Relaxed structures: Sr0.5Pb0.5Ti0.5Ge0.5O3/YGa0.5Sc0.5O3 on SrTiO3(001)

Each layer is strained to the substrate's lattice, and an alloy is one ordered cell. In a superlattice, the layers' middles were held while the interfaces relaxed.

Bulk YGa0.5Sc0.5O3, strained in its (001) plane, started from a⁻a⁻c⁻ tilts (YGa0.5Sc0.5O3), relaxed in r2SCAN:
{"group": "P-1", "cell": {"a": 5.473, "b": 5.478, "c": 5.524, "alpha": 60.62, "beta": 60.59, "gamma": 60.59}, "sites": [["Ga", "1a", 0, 0, 0], ["O", "2i", 0.1394, 0.7729, 0.3463], ["O", "2i", 0.2272, 0.6559, 0.8574], ["O", "2i", 0.3448, 0.1408, 0.778], ["Sc", "1h", 0.5, 0.5, 0.5], ["Y", "2i", 0.2298, 0.2312, 0.228]]}

A superlattice of the two layers (6 Ga, 5 Ge, 72 O, 6 Pb, 7 Sc, 5 Sr, 6 Ti and 13 Y atoms), relaxed in r2SCAN:
120
Lattice="5.524 0 0 0 5.524 0 0.1826 0.0002 46.0885" pbc="T T T"
O 3.824 0.997 0.102
O 4.512 3.843 0.101
O 0.167 5.512 1.929
O 2.632 2.79 1.979
Pb 5.443 2.796 2.014
Sr 2.733 5.492 2.027
O 4.166 1.328 3.802
O 4.181 4.175 3.786
Ge 5.524 5.522 3.847
O 1.403 1.308 3.933
Ti 2.69 2.739 3.862
O 1.379 4.173 3.94
O 5.478 5.519 5.744
O 2.819 2.764 5.819
Pb 5.464 2.767 5.796
Sr 2.765 5.515 5.791
Ti 5.524 0 7.682
O 1.418 1.387 7.68
O 4.106 1.387 7.683
Ge 2.762 2.762 7.682
O 1.418 4.137 7.68
O 4.106 4.137 7.683
Sr 2.762 0 9.602
O 5.526 0 9.634
O 2.76 2.762 9.571
Pb 5.524 2.762 9.602
Ge 5.524 0 11.523
O 1.375 1.344 11.524
O 4.149 1.344 11.521
Ti 2.762 2.762 11.523
O 1.375 4.18 11.524
O 4.149 4.18 11.521
Sr 2.762 0 13.443
O 5.522 0 13.412
Pb 5.524 2.762 13.443
O 2.764 2.762 13.475
O 1.403 1.385 15.312
O 1.391 4.136 15.295
O 4.098 1.404 15.422
Ge 2.749 2.762 15.359
O 4.084 4.151 15.406
Ti 5.547 5.505 15.367
Sr 2.738 0.008 17.25
Pb 5.517 2.715 17.242
O 2.592 2.789 17.229
O 0.146 5.518 17.328
O 4.049 1.28 18.98
O 4.174 4.141 19.027
Ge 5.483 0.041 19.239
Ti 2.837 2.839 19.185
O 1.3 1.375 19.411
O 1.477 4.331 19.456
O 3.047 2.575 21.021
O 5.019 0.026 21.067
Y 2.715 0.262 21.06
Pb 5.607 2.868 21.163
O 1.776 4.521 22.64
O 1.209 1.558 22.725
Sc 2.808 2.762 23.087
Ga 0.113 5.498 23.075
O 4.024 1.107 23.468
O 4.534 3.93 23.509
Y 2.909 5.235 24.946
O 0.709 0.229 24.958
Y 5.515 2.439 24.965
O 2.18 3.026 25.031
O 3.875 1.123 26.409
O 4.457 3.825 26.426
Ga 2.829 2.776 26.896
Sc 5.587 5.523 26.897
O 1.192 1.709 27.353
O 1.773 4.411 27.368
Y 2.749 0.32 28.792
O 3.478 2.514 28.756
Y 0.144 3.085 28.825
O 4.936 5.281 28.867
O 1.112 1.655 30.271
O 1.701 4.464 30.259
Ga 5.594 0 30.726
Sc 2.832 2.762 30.726
O 3.964 1.06 31.193
O 4.552 3.87 31.182
O 0.731 0.245 32.593
Y 5.532 2.443 32.626
O 2.2 3.007 32.701
Y 2.922 5.205 32.668
O 3.903 1.108 34.112
O 4.491 3.822 34.1
Sc 5.622 0 34.567
Ga 2.86 2.762 34.567
O 1.23 1.702 35.034
O 1.818 4.417 35.022
O 3.521 2.517 36.433
Y 2.798 0.319 36.466
Y 0.188 3.081 36.508
O 4.99 5.279 36.541
O 1.168 1.656 37.939
O 1.757 4.463 37.929
Ga 5.649 0.001 38.384
Sc 2.886 2.762 38.388
O 4.017 1.06 38.849
O 4.604 3.871 38.844
O 0.793 0.247 40.229
Y 5.581 2.441 40.276
Y 2.98 5.204 40.314
O 2.246 3.009 40.352
O 3.957 1.109 41.744
O 4.547 3.82 41.745
Ga 2.896 2.763 42.194
Sc 5.686 5.52 42.176
O 1.274 1.697 42.667
O 1.864 4.418 42.661
O 3.53 2.542 44.028
Y 2.841 0.333 44.11
Y 0.208 3.076 44.132
O 5.08 5.312 44.132
O 1.247 1.557 45.58
O 1.743 4.433 45.598
Ti 5.583 0.045 46.031
Sc 2.943 2.818 46.004
